Relaxed crystal structures

KGeON (Pca21), relaxed in r2SCAN:
{"group": "Pca2_1", "cell": {"a": 5.744, "b": 8.073, "c": 5.23}, "sites": [["K", "4a", 0.0461, 0.1372, 0], ["Ge", "4a", 0.091, 0.5949, 0.0302], ["O", "4a", 0.0295, 0.8044, 0.9964], ["N", "4a", 0.127, 0.5413, 0.3748]]}

Rb2GeS3 (C2/m), relaxed in r2SCAN:
{"group": "C2/m", "cell": {"a": 13.538, "b": 6.945, "c": 9.713, "beta": 125.33}, "sites": [["Rb", "4i", 0.0815, 0, 0.3628], ["Rb", "4i", 0.3083, 0, 0.1861], ["Ge", "4i", 0.3806, 0, 0.816], ["S", "4g", 0, 0.2581, 0], ["S", "4i", 0.2056, 0, 0.7751], ["S", "4i", 0.386, 0, 0.5981]]}

Na2GeO3 (Cmc21), relaxed in r2SCAN:
{"group": "Cmc2_1", "cell": {"a": 10.85, "b": 6.219, "c": 4.888}, "sites": [["Na", "8b", 0.1676, 0.161, 0], ["Ge", "4a", 0, 0.3358, 0.4626], ["O", "4a", 0, 0.3946, 0.0975], ["O", "8b", 0.1367, 0.2039, 0.5235]]}

KNaGeO3 (Pna21), relaxed in r2SCAN:
{"group": "Pna2_1", "cell": {"a": 6.89, "b": 10.643, "c": 4.765}, "sites": [["K", "4a", 0.1153, 0.2351, 0], ["Na", "4a", 0.1221, 0.9175, 0.0165], ["Ge", "4a", 0.1296, 0.5501, 0.9772], ["O", "4a", 0.0839, 0.531, 0.6031], ["O", "4a", 0.1341, 0.7078, 0.0444], ["O", "4a", 0.1633, 0.9614, 0.5352]]}

Li2MgGeO4 (Pc), relaxed in r2SCAN:
{"group": "Pc", "cell": {"a": 4.991, "b": 5.467, "c": 8.071, "beta": 128.02}, "sites": [["Li", "2a", 0, 0.1601, 0], ["Li", "2a", 0.2519, 0.3246, 0.7522], ["Mg", "2a", 0.7482, 0.3353, 0.2479], ["Ge", "2a", 0.4943, 0.1668, 0.5011], ["O", "2a", 0.1391, 0.1768, 0.4987], ["O", "2a", 0.3793, 0.3212, 0.2733], ["O", "2a", 0.6062, 0.1384, 0.0033], ["O", "2a", 0.8326, 0.3217, 0.7278]]}

MgGaGeN3 (Cc), relaxed in r2SCAN:
{"group": "Cc", "cell": {"a": 9.683, "b": 5.604, "c": 5.141, "beta": 90.03}, "sites": [["Mg", "4a", 0, 0.1663, 0], ["Ge", "4a", 0.1666, 0.3344, 0.4973], ["Ga", "4a", 0.8335, 0.3362, 0.4925], ["N", "4a", 0.0049, 0.1923, 0.5948], ["N", "4a", 0.1779, 0.3529, 0.1303], ["N", "4a", 0.8181, 0.3369, 0.1146]]}
